Relaxed structures from a DFT study of Co on W's site beside a vacancy of S in free-standing monolayer 2H-WS2

They can include metastable forms and reference structures, such as a clean host or a free molecule. Learned potentials proposed many of the starting structures, and made any amorphous part.

A slab (CoS71W35, charge -2, net moment 3 μB), relaxed in HSE06:
107
Lattice="18.9535 0 0 -9.4768 16.4142 0 0 0 19" pbc="T T F"
S 3.161 1.83 7.926
S 15.795 1.829 7.925
S -1.599 4.579 7.916
S 1.601 4.579 7.916
S 7.821 15.446 7.876
S -7.823 15.45 7.877
S 0.002 1.744 7.984
S 6.319 1.834 7.983
S 9.477 1.831 8.002
S 12.635 1.834 7.982
S 4.744 4.568 7.986
S 7.898 4.565 8.008
S 11.056 4.565 8.008
S 14.211 4.567 7.986
S -3.163 7.298 7.986
S 0 7.32 7.96
S 3.163 7.299 7.987
S 6.319 7.297 8.007
S 9.477 7.296 8.013
S 12.636 7.297 8.006
S -4.734 10.024 7.997
S -1.579 10.036 7.987
S 1.579 10.036 7.987
S 4.733 10.024 7.997
S 7.896 10.026 8.001
S 11.058 10.026 8.001
S -6.298 12.744 7.969
S 6.296 12.743 7.969
S -3.147 12.759 7.985
S 0 12.766 7.99
S 3.146 12.759 7.984
S 9.477 12.761 7.971
S -4.705 15.491 7.956
S -1.57 15.503 7.987
S 1.57 15.503 7.987
S 4.705 15.49 7.956
W -1.508 2.768 9.412
W 1.511 2.769 9.413
Co 9.468 16.317 9.364
W 3.171 0.01 9.467
W 6.32 0.001 9.533
W 12.634 0.001 9.533
W 15.784 0.007 9.467
W 4.716 2.739 9.521
W 14.239 2.738 9.52
W -3.143 5.465 9.533
W 0.001 5.472 9.487
W 3.144 5.466 9.533
W -1.576 8.206 9.536
W 1.577 8.207 9.537
W -3.154 10.942 9.55
W 0 10.943 9.547
W 3.153 10.941 9.55
W 9.477 10.952 9.547
W -7.882 13.678 9.499
W -4.73 13.676 9.529
W -1.577 13.679 9.547
W 1.577 13.678 9.547
W 4.729 13.675 9.529
W 7.88 13.676 9.5
W 9.477 0.002 9.551
W 7.89 2.736 9.557
W 11.064 2.736 9.557
W 6.311 5.472 9.56
W 9.477 5.472 9.569
W 12.644 5.472 9.559
W -4.73 8.204 9.557
W 4.731 8.204 9.558
W 7.895 8.209 9.566
W 11.059 8.209 9.566
W -6.309 10.943 9.55
W 6.308 10.943 9.551
S 3.046 1.83 11.021
S 15.909 1.829 11.019
S -7.931 15.575 10.975
S 7.927 15.571 10.978
S 6.285 1.823 11.095
S 9.477 1.824 11.112
S 12.67 1.822 11.095
S -1.519 4.505 11.054
S 1.521 4.507 11.054
S 4.712 4.546 11.096
S 14.243 4.545 11.095
S 7.889 4.556 11.119
S 11.066 4.556 11.119
S -3.14 7.278 11.102
S 0 7.271 11.076
S 3.14 7.279 11.102
S 6.309 7.295 11.12
S 9.477 7.299 11.124
S 12.646 7.295 11.119
S -4.731 10.033 11.112
S -1.576 10.024 11.103
S 1.575 10.024 11.103
S 4.731 10.033 11.112
S 7.897 10.046 11.112
S 11.057 10.046 11.111
S -6.322 12.786 11.087
S -3.161 12.772 11.101
S 0 12.767 11.106
S 3.161 12.772 11.102
S 6.321 12.785 11.088
S 9.477 12.808 11.071
S -4.759 15.518 11.064
S -1.587 15.506 11.102
S 1.587 15.506 11.102
S 4.758 15.518 11.064

A slab (CoS71W35, charge -2, net moment 3 μB), relaxed in HSE06:
107
Lattice="18.9535 0 0 -9.4768 16.4142 0 0 0 19" pbc="T T F"
S 3.136 1.846 7.916
S 15.817 1.846 7.916
S -1.593 4.59 7.905
S 1.593 4.59 7.905
S 0 7.335 7.943
S -6.299 12.739 7.94
S 6.298 12.739 7.94
S 9.477 12.723 7.939
S -7.887 15.462 7.894
S -4.721 15.491 7.931
S 4.721 15.491 7.931
S 7.886 15.461 7.893
S 0 1.741 8
S 6.311 1.831 7.971
S 9.477 1.829 7.989
S 12.642 1.831 7.972
S 4.737 4.566 7.974
S 7.895 4.558 7.995
S 11.058 4.558 7.995
S 14.216 4.566 7.975
S -3.162 7.302 7.97
S 3.162 7.302 7.97
S 6.315 7.289 7.99
S 9.477 7.284 7.996
S 12.638 7.289 7.99
S -4.734 10.023 7.978
S -1.58 10.044 7.969
S 1.58 10.044 7.969
S 4.733 10.023 7.978
S 7.891 10.01 7.98
S 11.062 10.01 7.98
S -3.151 12.764 7.968
S 0 12.773 7.972
S 3.151 12.764 7.968
S -1.576 15.507 7.973
S 1.576 15.507 7.973
Co 9.475 16.094 9.327
W 3.168 0.012 9.449
W 15.786 0.012 9.45
W -1.503 2.797 9.417
W 1.503 2.798 9.416
W 9.477 0.001 9.537
W 4.706 2.736 9.507
W 7.886 2.731 9.544
W 11.067 2.731 9.544
W 14.247 2.736 9.508
W -3.14 5.473 9.52
W 0 5.49 9.471
W 3.139 5.473 9.52
W 6.307 5.467 9.545
W 12.646 5.467 9.545
W -4.731 8.205 9.54
W -1.578 8.217 9.52
W 1.578 8.217 9.52
W 4.731 8.205 9.54
W 7.893 8.199 9.548
W 11.061 8.199 9.548
W -6.31 10.942 9.529
W -3.157 10.946 9.531
W 3.156 10.946 9.531
W 6.31 10.941 9.529
W 9.477 10.93 9.524
W 0 10.95 9.529
W 7.888 13.639 9.474
W 11.064 13.639 9.474
W -4.743 13.678 9.509
W -1.58 13.683 9.529
W 1.579 13.683 9.529
W 4.742 13.678 9.509
W -3.172 16.411 9.518
W 3.171 16.411 9.518
W 9.477 5.464 9.554
S -8 15.59 10.909
S 7.999 15.588 10.91
S 3.024 1.834 11.004
S 15.929 1.834 11.005
S 6.277 1.818 11.08
S 9.477 1.82 11.098
S 12.676 1.818 11.08
S -1.514 4.533 11.052
S 1.514 4.533 11.052
S 4.707 4.544 11.082
S 14.246 4.544 11.082
S 7.886 4.55 11.104
S 11.067 4.55 11.105
S -3.14 7.287 11.086
S 0 7.289 11.061
S 3.14 7.287 11.086
S 6.306 7.29 11.103
S 9.477 7.291 11.107
S 12.647 7.29 11.103
S -4.734 10.035 11.093
S -1.577 10.034 11.086
S 1.577 10.034 11.086
S 4.733 10.035 11.092
S 7.894 10.034 11.09
S 11.059 10.034 11.091
S -6.328 12.784 11.072
S -3.168 12.777 11.08
S 0 12.773 11.088
S 3.168 12.776 11.08
S 6.328 12.784 11.072
S 9.477 12.774 11.052
S -4.779 15.513 11.055
S -1.593 15.507 11.085
S 1.593 15.507 11.085
S 4.779 15.513 11.054

A slab (CoS71W35, charge -2, net moment 5 μB), relaxed in HSE06:
107
Lattice="18.9535 0 0 -9.4768 16.4142 0 0 0 19" pbc="T T F"
S 0 1.839 7.87
S 3.143 1.83 7.938
S 15.811 1.83 7.938
S -1.595 4.59 7.913
S 1.595 4.589 7.913
S -7.867 15.474 7.929
S 7.867 15.474 7.929
S 6.315 1.828 7.994
S 9.477 1.828 8.012
S 12.638 1.828 7.994
S 4.741 4.562 7.991
S 7.897 4.559 8.016
S 11.056 4.559 8.016
S 14.213 4.562 7.991
S -3.165 7.302 7.989
S 0 7.335 7.958
S 3.164 7.302 7.989
S 6.318 7.293 8.012
S 9.477 7.29 8.019
S 12.635 7.293 8.012
S -4.736 10.028 8.003
S -1.581 10.044 7.992
S 1.581 10.044 7.992
S 4.736 10.027 8.003
S 7.895 10.022 8.009
S 11.059 10.022 8.009
S -6.306 12.75 7.985
S -3.152 12.764 7.996
S 0 12.772 7.999
S 3.152 12.764 7.996
S 6.306 12.75 7.985
S 9.477 12.751 7.984
S -4.713 15.49 7.968
S -1.574 15.504 8
S 1.574 15.504 8
S 4.713 15.49 7.968
Co 0.001 0.027 9.421
W -1.498 2.784 9.415
W 1.498 2.782 9.415
W 6.313 -0.001 9.547
W 12.64 -0.001 9.547
W 4.709 2.734 9.528
W 14.245 2.734 9.528
W -3.142 5.467 9.532
W 0 5.484 9.479
W 3.142 5.467 9.532
W -1.578 8.213 9.538
W 1.578 8.213 9.538
W -4.736 13.68 9.544
W 4.735 13.679 9.544
W 7.897 13.662 9.525
W 11.056 13.663 9.525
W -6.316 16.407 9.486
W 6.316 16.407 9.486
W 9.477 0.001 9.563
W 7.888 2.732 9.566
W 11.066 2.732 9.566
W 6.308 5.468 9.564
W 9.477 5.467 9.575
W 12.646 5.467 9.564
W -4.731 8.205 9.561
W 4.731 8.204 9.561
W 7.894 8.204 9.572
W 11.059 8.204 9.572
W -6.31 10.943 9.559
W -3.156 10.944 9.557
W 0 10.947 9.553
W 3.156 10.944 9.557
W 6.31 10.943 9.559
W 9.477 10.943 9.558
W -1.578 13.68 9.557
W 1.578 13.68 9.557
S 3.022 1.834 11.018
S 15.932 1.834 11.017
S -7.932 15.561 11.016
S 7.931 15.56 11.017
S 6.278 1.822 11.105
S 9.477 1.823 11.122
S 12.675 1.822 11.105
S -1.512 4.517 11.053
S 1.512 4.517 11.053
S 4.706 4.543 11.1
S 14.248 4.543 11.1
S 7.886 4.553 11.125
S 11.068 4.553 11.125
S -3.139 7.28 11.103
S 0 7.279 11.076
S 3.139 7.279 11.103
S 6.306 7.29 11.124
S 9.477 7.294 11.13
S 12.647 7.29 11.124
S -4.732 10.031 11.118
S -1.576 10.027 11.108
S 1.576 10.027 11.108
S 4.732 10.031 11.118
S 7.894 10.037 11.12
S 11.059 10.037 11.12
S -6.323 12.781 11.103
S -3.163 12.772 11.111
S 0 12.768 11.115
S 3.163 12.772 11.111
S 6.322 12.78 11.103
S 9.477 12.786 11.096
S -4.764 15.516 11.086
S -1.589 15.506 11.113
S 1.588 15.506 11.113
S 4.763 15.516 11.087

A slab (CoS71W35, charge +1), relaxed in rev-vdW-DF2:
107
Lattice="19.0394 0 0 -9.5197 16.4886 0 0 0 19" pbc="T T F"
S 3.156 1.848 7.903
S 6.342 1.845 7.939
S 12.697 1.845 7.939
S 15.884 1.847 7.903
S -1.599 4.586 7.887
S 1.6 4.587 7.887
S 4.765 4.581 7.949
S 14.275 4.58 7.949
S -3.179 7.324 7.944
S 0 7.34 7.926
S 3.18 7.324 7.945
S -4.761 10.067 7.948
S -1.589 10.078 7.938
S 1.589 10.078 7.938
S 4.761 10.067 7.948
S 7.932 10.062 7.948
S 11.107 10.062 7.947
S -6.333 12.805 7.916
S -3.168 12.821 7.934
S 0 12.828 7.939
S 3.168 12.821 7.934
S 6.333 12.804 7.916
S 9.52 12.801 7.909
S -7.943 15.551 7.885
S -4.748 15.567 7.907
S -1.584 15.581 7.94
S 1.585 15.581 7.94
S 4.748 15.566 7.907
S 7.943 15.55 7.885
S 0 1.658 8.047
S 9.52 1.842 7.955
S 7.933 4.582 7.964
S 11.106 4.582 7.963
S 6.349 7.323 7.958
S 9.52 7.32 7.964
S 12.691 7.323 7.958
Co 9.519 16.235 9.309
W -1.52 2.795 9.427
W 1.52 2.796 9.426
W 3.167 0.005 9.451
W 6.335 0.009 9.505
W 9.52 0.005 9.521
W 12.705 0.008 9.505
W 15.873 0.004 9.451
W 4.737 2.745 9.508
W 7.924 2.747 9.532
W 11.115 2.746 9.532
W 14.302 2.744 9.508
W -3.158 5.483 9.516
W 0 5.479 9.48
W 3.159 5.483 9.516
W 6.341 5.495 9.536
W 9.52 5.492 9.542
W 12.699 5.494 9.535
W -1.588 8.243 9.51
W 1.588 8.243 9.511
W 4.759 8.238 9.529
W 7.932 8.241 9.536
W 11.108 8.241 9.536
W 14.281 8.238 9.528
W -3.175 10.994 9.516
W 0 10.993 9.514
W 3.174 10.994 9.516
W 6.351 10.992 9.517
W 9.52 10.993 9.513
W 12.688 10.993 9.517
W -7.924 13.745 9.466
W -4.766 13.742 9.497
W -1.589 13.746 9.513
W 1.589 13.746 9.513
W 4.765 13.741 9.497
W 7.925 13.744 9.466
S -8.037 15.677 10.924
S 8.038 15.676 10.924
S 3.048 1.842 11.033
S 15.991 1.841 11.033
S 6.317 1.827 11.095
S 9.52 1.829 11.104
S 12.723 1.827 11.095
S -1.532 4.542 11.073
S 1.532 4.542 11.074
S 4.739 4.566 11.096
S 7.926 4.574 11.113
S 11.114 4.574 11.113
S 14.3 4.565 11.096
S -3.161 7.315 11.094
S 0 7.309 11.071
S 3.16 7.315 11.094
S 6.341 7.327 11.112
S 9.52 7.328 11.115
S 12.699 7.327 11.112
S -4.76 10.081 11.095
S -1.586 10.075 11.089
S 1.586 10.075 11.089
S 4.76 10.081 11.096
S 7.936 10.086 11.1
S 11.104 10.086 11.1
S -6.36 12.849 11.074
S -3.182 12.833 11.084
S 0 12.829 11.087
S 3.182 12.833 11.084
S 6.36 12.849 11.074
S 9.52 12.858 11.057
S -4.793 15.584 11.059
S -1.599 15.578 11.088
S 1.599 15.578 11.088
S 4.793 15.583 11.059

A slab (CoS161W80, charge +1), relaxed in r2SCAN+rVV10:
242
Lattice="28.5298 0 0 -14.2649 24.7075 0 0 0 19" pbc="T T F"
S 3.144 1.845 7.906
S 6.331 1.844 7.949
S 22.199 1.844 7.949
S 25.386 1.845 7.906
S -1.597 4.595 7.889
S 1.597 4.595 7.889
S 0 7.343 7.94
S -11.078 21.021 7.92
S 11.078 21.021 7.92
S 14.265 21.019 7.908
S -12.683 23.759 7.874
S -9.496 23.783 7.912
S 9.496 23.783 7.912
S 12.683 23.759 7.874
S 9.506 1.838 7.98
S 12.679 1.836 7.992
S 15.851 1.836 7.992
S 19.024 1.838 7.98
S 4.758 4.579 7.959
S 7.923 4.58 7.982
S 11.094 4.578 7.994
S 14.265 4.577 7.998
S 17.436 4.578 7.994
S 20.607 4.58 7.982
S 23.772 4.579 7.959
S -3.177 7.325 7.961
S 3.177 7.325 7.961
S 6.343 7.322 7.981
S 9.51 7.32 7.995
S 12.68 7.319 8.001
S 15.85 7.319 8.001
S 19.019 7.32 7.995
S 22.187 7.322 7.981
S -4.759 10.067 7.982
S -1.589 10.076 7.966
S 1.589 10.076 7.966
S 4.759 10.067 7.982
S 7.927 10.063 7.993
S 11.096 10.061 7.999
S 14.265 10.06 8.001
S 17.434 10.061 7.999
S 20.603 10.063 7.993
S -6.342 12.809 7.988
S -3.173 12.815 7.981
S 0 12.818 7.978
S 3.173 12.815 7.981
S 6.342 12.809 7.988
S 9.511 12.805 7.992
S 12.68 12.802 7.994
S 15.85 12.802 7.994
S 19.019 12.805 7.992
S 11.094 15.545 7.981
S 14.265 15.543 7.98
S 17.436 15.545 7.981
S -7.925 15.55 7.983
S -4.756 15.556 7.984
S -1.586 15.56 7.983
S 1.586 15.56 7.983
S 4.756 15.556 7.984
S 7.925 15.55 7.983
S -9.507 18.289 7.965
S -6.338 18.298 7.975
S -3.17 18.304 7.982
S 0 18.306 7.984
S 3.17 18.304 7.982
S 6.338 18.298 7.975
S 9.507 18.289 7.965
S 12.678 18.283 7.956
S 15.852 18.283 7.956
S -7.916 21.04 7.952
S -4.752 21.049 7.973
S 4.752 21.049 7.973
S 7.916 21.04 7.952
S -1.585 21.052 7.983
S 1.585 21.052 7.983
S -6.337 23.798 7.96
S -3.17 23.799 7.981
S 0 23.799 7.987
S 3.17 23.799 7.981
S 6.337 23.798 7.96
S 0 1.647 8.085
Co 14.265 24.409 9.287
W 3.16 -0.001 9.436
W 25.37 -0.001 9.436
W -1.517 2.815 9.415
W 1.517 2.815 9.415
W 6.321 0.009 9.503
W 9.5 0.004 9.536
W 12.677 0.003 9.55
W 15.853 0.003 9.55
W 19.03 0.004 9.536
W 22.209 0.009 9.503
W 4.724 2.743 9.5
W 7.905 2.743 9.535
W 20.625 2.743 9.535
W 23.806 2.743 9.5
W -3.154 5.48 9.514
W 0 5.48 9.475
W 3.154 5.48 9.514
W 6.329 5.489 9.538
W 22.201 5.489 9.538
W -4.751 8.231 9.539
W -1.586 8.236 9.516
W 1.586 8.236 9.516
W 4.751 8.231 9.539
W -3.169 10.981 9.54
W 0 10.981 9.533
W 3.169 10.981 9.54
W -4.756 13.727 9.548
W -1.585 13.728 9.543
W 1.585 13.728 9.543
W 4.756 13.727 9.548
W -6.343 16.473 9.544
W -3.172 16.474 9.546
W 0 16.475 9.546
W 3.172 16.474 9.546
W 6.343 16.473 9.544
W 9.512 16.47 9.54
W 12.681 16.47 9.536
W 15.849 16.47 9.536
W 19.018 16.47 9.54
W -7.93 19.219 9.527
W -4.759 19.221 9.539
W -1.587 19.221 9.545
W 1.587 19.221 9.545
W 4.759 19.221 9.539
W 7.93 19.219 9.527
W 11.1 19.217 9.513
W 14.265 19.217 9.504
W 17.43 19.217 9.513
W -12.67 21.962 9.451
W -9.519 21.963 9.492
W -6.348 21.967 9.524
W -3.175 21.967 9.542
W 0 21.967 9.547
W 3.175 21.967 9.542
W 6.348 21.967 9.524
W 9.519 21.962 9.492
W 12.67 21.962 9.451
W 11.087 2.746 9.552
W 14.265 2.746 9.557
W 17.443 2.746 9.552
W 9.503 5.488 9.554
W 12.678 5.488 9.562
W 15.852 5.488 9.562
W 19.026 5.488 9.554
W 7.92 8.232 9.554
W 11.093 8.232 9.562
W 14.265 8.232 9.565
W 17.437 8.232 9.562
W 20.609 8.232 9.554
W -6.339 10.979 9.551
W 6.339 10.979 9.551
W 9.509 10.978 9.558
W 12.68 10.977 9.562
W 15.85 10.977 9.562
W 19.021 10.978 9.558
W -7.926 13.725 9.551
W 7.926 13.725 9.551
W 11.095 13.723 9.553
W 14.265 13.723 9.553
W 17.434 13.723 9.553
S -12.781 23.89 10.897
S 12.781 23.89 10.897
S 3.029 1.837 11.006
S 25.501 1.837 11.006
S 14.265 21.082 11.03
S -9.553 23.804 11.038
S 9.553 23.804 11.038
S 6.294 1.825 11.079
S 9.488 1.829 11.104
S 12.673 1.83 11.115
S 15.856 1.83 11.115
S 19.041 1.829 11.104
S 22.236 1.825 11.079
S -1.528 4.544 11.058
S 1.528 4.544 11.058
S 4.727 4.556 11.081
S 7.906 4.567 11.105
S 11.086 4.571 11.119
S 14.265 4.572 11.123
S 17.444 4.571 11.119
S 20.624 4.567 11.105
S 23.803 4.556 11.08
S -3.154 7.304 11.086
S 0 7.3 11.06
S 3.154 7.304 11.086
S 6.326 7.313 11.108
S 9.502 7.315 11.12
S 12.677 7.317 11.126
S 15.853 7.317 11.126
S 19.028 7.315 11.12
S 22.203 7.313 11.108
S -4.747 10.059 11.106
S -1.581 10.056 11.092
S 1.581 10.056 11.092
S 4.747 10.059 11.106
S 7.919 10.062 11.118
S 11.092 10.064 11.124
S 14.265 10.064 11.126
S 17.438 10.064 11.124
S 20.611 10.062 11.118
S -6.338 12.811 11.113
S -3.168 12.809 11.106
S 0 12.807 11.102
S 3.168 12.809 11.106
S 6.338 12.811 11.113
S 9.509 12.812 11.117
S 12.68 12.812 11.119
S 15.85 12.812 11.119
S 19.021 12.812 11.117
S -7.928 15.561 11.108
S -4.757 15.56 11.108
S -1.586 15.558 11.107
S 1.586 15.558 11.107
S 4.757 15.56 11.108
S 7.928 15.561 11.108
S 11.098 15.563 11.107
S 14.265 15.563 11.105
S 17.432 15.563 11.107
S -9.52 18.313 11.09
S -6.349 18.31 11.099
S -3.175 18.308 11.106
S 0 18.306 11.108
S 3.175 18.308 11.106
S 6.349 18.31 11.099
S 9.52 18.313 11.09
S 12.686 18.316 11.082
S 15.844 18.316 11.082
S -11.115 21.073 11.054
S -7.945 21.06 11.077
S -4.769 21.055 11.097
S -1.59 21.052 11.107
S 1.59 21.052 11.107
S 4.769 21.055 11.097
S 7.945 21.06 11.077
S 11.115 21.073 11.054
S -6.369 23.8 11.082
S -3.183 23.796 11.105
S 0 23.795 11.111
S 3.183 23.796 11.105
S 6.369 23.8 11.082

A slab (CoS71W35, net moment 1 μB), relaxed in rev-vdW-DF2:
107
Lattice="19.0394 0 0 -9.5197 16.4886 0 0 0 19" pbc="T T F"
S 6.347 1.847 7.942
S 12.693 1.846 7.941
S 15.867 1.85 7.898
S 3.174 1.851 7.899
S -1.596 4.573 7.902
S 1.597 4.573 7.903
S 0 7.332 7.935
S -1.587 10.074 7.945
S 1.587 10.073 7.946
S -6.328 12.804 7.919
S -3.165 12.818 7.938
S 0 12.824 7.943
S 3.164 12.817 7.938
S 6.327 12.803 7.919
S 9.52 12.813 7.918
S -7.921 15.546 7.884
S 7.92 15.544 7.883
S -4.739 15.564 7.906
S -1.582 15.578 7.941
S 1.581 15.578 7.941
S 4.739 15.563 7.905
S 9.52 1.842 7.957
S 4.765 4.587 7.953
S 7.934 4.586 7.967
S 11.106 4.586 7.966
S 14.275 4.587 7.952
S -3.176 7.322 7.951
S 3.176 7.321 7.951
S 6.348 7.327 7.964
S 9.52 7.326 7.969
S 12.692 7.327 7.964
S -4.758 10.066 7.953
S 4.758 10.066 7.954
S 7.932 10.068 7.954
S 11.107 10.068 7.954
S 0.001 1.604 8.109
Co 9.518 16.139 9.319
W 15.847 0.023 9.45
W -1.539 2.767 9.434
W 1.54 2.767 9.435
W 3.193 0.025 9.451
W 6.34 0.005 9.506
W 9.52 0.004 9.522
W 12.699 0.004 9.505
W 7.927 2.749 9.533
W 11.113 2.749 9.533
W 4.744 2.751 9.51
W 14.296 2.75 9.508
W -3.158 5.483 9.522
W 0 5.477 9.492
W 3.158 5.483 9.523
W 6.342 5.498 9.539
W 9.52 5.496 9.545
W 12.698 5.497 9.539
W -4.755 8.239 9.534
W -1.586 8.239 9.518
W 1.586 8.239 9.519
W 4.755 8.238 9.534
W 7.932 8.247 9.54
W 11.108 8.246 9.54
W -6.346 10.994 9.522
W -3.171 10.992 9.522
W 0 10.991 9.52
W 3.171 10.991 9.522
W 6.346 10.994 9.522
W 9.52 11 9.517
W -4.76 13.741 9.5
W -1.587 13.744 9.516
W 1.587 13.744 9.516
W 4.76 13.74 9.499
W -7.909 13.751 9.471
W 7.909 13.751 9.471
S -8.015 15.674 10.929
S 8.014 15.672 10.93
S 3.074 1.84 11.044
S 15.966 1.839 11.043
S 6.322 1.828 11.094
S 9.52 1.83 11.105
S 12.718 1.827 11.093
S -1.537 4.529 11.076
S 1.537 4.529 11.077
S 4.742 4.569 11.1
S 7.927 4.576 11.115
S 11.113 4.576 11.115
S 14.298 4.568 11.099
S -3.16 7.312 11.101
S 0 7.305 11.081
S 3.159 7.313 11.101
S 6.341 7.33 11.115
S 9.52 7.332 11.117
S 12.699 7.33 11.115
S -4.758 10.081 11.101
S -1.585 10.072 11.095
S 1.584 10.072 11.095
S 4.757 10.081 11.101
S 7.936 10.093 11.103
S 11.104 10.093 11.103
S -6.354 12.849 11.079
S -3.178 12.832 11.087
S 0 12.828 11.092
S 3.178 12.832 11.087
S 6.354 12.849 11.079
S 9.52 12.871 11.055
S -4.785 15.583 11.063
S -1.596 15.577 11.09
S 1.597 15.577 11.09
S 4.785 15.583 11.062

A slab (CoS161W80, net moment 1 μB), relaxed in r2SCAN+rVV10:
242
Lattice="28.5298 0 0 -14.2649 24.7075 0 0 0 19" pbc="T T F"
S 3.167 1.848 7.893
S 6.341 1.845 7.948
S 22.189 1.845 7.948
S 25.363 1.848 7.894
S -1.597 4.58 7.901
S 1.597 4.58 7.901
S 0 7.335 7.946
S -11.071 21.02 7.917
S 11.071 21.019 7.917
S 14.265 21.028 7.91
S -12.662 23.756 7.867
S -9.484 23.782 7.905
S 9.484 23.782 7.905
S 12.662 23.756 7.867
S 9.512 1.838 7.981
S 12.681 1.835 7.994
S 15.849 1.835 7.994
S 19.018 1.837 7.981
S 4.761 4.587 7.958
S 7.927 4.583 7.983
S 11.096 4.58 7.998
S 14.265 4.579 8.004
S 17.434 4.58 7.998
S 20.603 4.583 7.983
S 23.769 4.586 7.958
S -3.175 7.324 7.964
S 3.175 7.324 7.964
S 6.343 7.325 7.985
S 9.512 7.323 8
S 12.681 7.322 8.008
S 15.849 7.322 8.008
S 19.018 7.323 8.001
S 22.187 7.325 7.985
S -4.758 10.067 7.987
S -1.587 10.073 7.973
S 1.587 10.073 7.973
S 4.758 10.067 7.987
S 7.927 10.066 7.999
S 11.096 10.064 8.006
S 14.265 10.064 8.009
S 17.434 10.064 8.006
S 20.603 10.066 7.999
S -6.341 12.809 7.994
S -3.171 12.813 7.988
S 0 12.815 7.984
S 3.171 12.813 7.988
S 6.341 12.809 7.994
S 9.51 12.807 7.999
S 12.68 12.805 8.001
S 15.85 12.805 8.001
S 19.02 12.807 7.999
S -7.923 15.55 7.988
S 7.923 15.549 7.988
S 11.094 15.547 7.986
S 14.265 15.547 7.985
S 17.436 15.547 7.986
S -4.754 15.554 7.989
S -1.585 15.557 7.989
S 1.585 15.557 7.989
S 4.754 15.554 7.989
S -9.503 18.288 7.967
S -6.334 18.295 7.977
S -3.167 18.301 7.985
S 0 18.302 7.988
S 3.167 18.301 7.985
S 6.334 18.295 7.977
S 9.503 18.288 7.967
S 12.677 18.287 7.957
S 15.853 18.287 7.957
S -7.91 21.037 7.951
S -4.747 21.046 7.974
S -1.583 21.049 7.986
S 1.583 21.049 7.986
S 4.747 21.046 7.974
S 7.909 21.037 7.951
S -6.329 23.796 7.958
S -3.166 23.796 7.982
S 0 23.797 7.99
S 3.166 23.796 7.982
S 6.329 23.796 7.958
S 0 1.598 8.143
Co 14.264 24.32 9.292
W 3.187 0.022 9.429
W 25.343 0.021 9.429
W -1.542 2.779 9.418
W 1.543 2.78 9.418
W -12.654 21.969 9.448
W 12.654 21.968 9.448
W 6.33 0.004 9.499
W 9.505 0.003 9.536
W 19.025 0.003 9.536
W 22.2 0.004 9.499
W 4.733 2.748 9.497
W 7.912 2.745 9.535
W 20.618 2.745 9.535
W 23.797 2.748 9.497
W -3.155 5.481 9.516
W 0 5.475 9.482
W 3.155 5.481 9.516
W 6.332 5.49 9.539
W 22.198 5.49 9.539
W -4.749 8.23 9.543
W -1.584 8.232 9.522
W 1.584 8.232 9.522
W 4.749 8.231 9.543
W -3.168 10.979 9.546
W 0 10.979 9.539
W 3.168 10.979 9.546
W -1.585 13.726 9.55
W 1.585 13.726 9.55
W -9.51 16.472 9.544
W -6.34 16.472 9.548
W 6.34 16.472 9.548
W 9.51 16.471 9.544
W 12.68 16.474 9.54
W 15.85 16.474 9.54
W -11.096 19.219 9.513
W -7.925 19.218 9.528
W -4.756 19.219 9.542
W -1.585 19.219 9.549
W 1.585 19.219 9.549
W 4.756 19.219 9.542
W 7.925 19.218 9.528
W 11.095 19.219 9.513
W 14.265 19.223 9.503
W -9.512 21.962 9.489
W -6.342 21.966 9.523
W -3.171 21.965 9.543
W 0 21.965 9.55
W 3.171 21.965 9.543
W 6.342 21.966 9.523
W 9.512 21.962 9.489
W 12.678 0.002 9.552
W 15.852 0.002 9.552
W 11.09 2.746 9.554
W 14.265 2.746 9.561
W 17.44 2.746 9.554
W 9.505 5.489 9.558
W 12.678 5.49 9.567
W 15.852 5.49 9.567
W 19.025 5.489 9.558
W 7.921 8.234 9.559
W 11.093 8.235 9.569
W 14.265 8.235 9.572
W 17.437 8.235 9.569
W 20.609 8.234 9.559
W -6.337 10.979 9.557
W 6.337 10.979 9.557
W 9.508 10.98 9.565
W 12.679 10.98 9.569
W 15.851 10.98 9.569
W 19.021 10.98 9.565
W -7.924 13.726 9.557
W -4.754 13.726 9.554
W 4.754 13.726 9.554
W 7.924 13.725 9.557
W 11.095 13.727 9.559
W 14.265 13.727 9.559
W 17.435 13.727 9.559
W -3.17 16.473 9.551
W 0 16.473 9.551
W 3.17 16.473 9.551
S -12.761 23.889 10.892
S 12.76 23.888 10.892
S 3.061 1.833 11.014
S 25.469 1.833 11.014
S 14.265 21.094 11.023
S -9.544 23.805 11.035
S 9.544 23.804 11.035
S 6.302 1.824 11.074
S 9.492 1.828 11.104
S 12.674 1.828 11.118
S 15.856 1.828 11.118
S 19.038 1.828 11.104
S 22.228 1.824 11.075
S -1.535 4.528 11.054
S 1.536 4.528 11.054
S 4.73 4.559 11.08
S 7.908 4.567 11.107
S 11.087 4.571 11.123
S 14.265 4.572 11.128
S 17.443 4.571 11.123
S 20.622 4.567 11.107
S 23.8 4.559 11.08
S -3.153 7.3 11.09
S 0 7.293 11.066
S 3.153 7.3 11.09
S 6.326 7.312 11.111
S 9.501 7.316 11.125
S 12.677 7.318 11.132
S 15.853 7.318 11.132
S 19.029 7.316 11.125
S 22.204 7.312 11.111
S -4.746 10.057 11.111
S -1.581 10.052 11.098
S 1.581 10.052 11.098
S 4.746 10.057 11.111
S 7.918 10.063 11.123
S 11.092 10.066 11.131
S 14.265 10.067 11.133
S 17.438 10.066 11.131
S 20.612 10.063 11.123
S -6.337 12.811 11.119
S -3.167 12.807 11.112
S 0 12.805 11.109
S 3.167 12.807 11.112
S 6.337 12.811 11.119
S 9.508 12.815 11.123
S 12.68 12.817 11.126
S 15.85 12.817 11.126
S 19.022 12.815 11.123
S -7.926 15.563 11.113
S -4.756 15.559 11.113
S -1.585 15.557 11.113
S 1.585 15.556 11.113
S 4.756 15.559 11.113
S 7.926 15.563 11.113
S 11.097 15.568 11.111
S 14.265 15.57 11.109
S 17.433 15.568 11.111
S -9.517 18.316 11.091
S -6.346 18.31 11.102
S -3.174 18.306 11.11
S 0 18.305 11.113
S 3.174 18.306 11.11
S 6.346 18.31 11.102
S 9.517 18.316 11.091
S 12.686 18.324 11.082
S 15.844 18.324 11.082
S -11.108 21.075 11.053
S -7.94 21.06 11.075
S -4.766 21.054 11.098
S -1.589 21.051 11.11
S 1.589 21.051 11.11
S 4.766 21.054 11.098
S 7.94 21.06 11.075
S 11.108 21.074 11.053
S -6.364 23.799 11.081
S -3.181 23.794 11.106
S 0 23.794 11.114
S 3.181 23.794 11.106
S 6.364 23.799 11.081
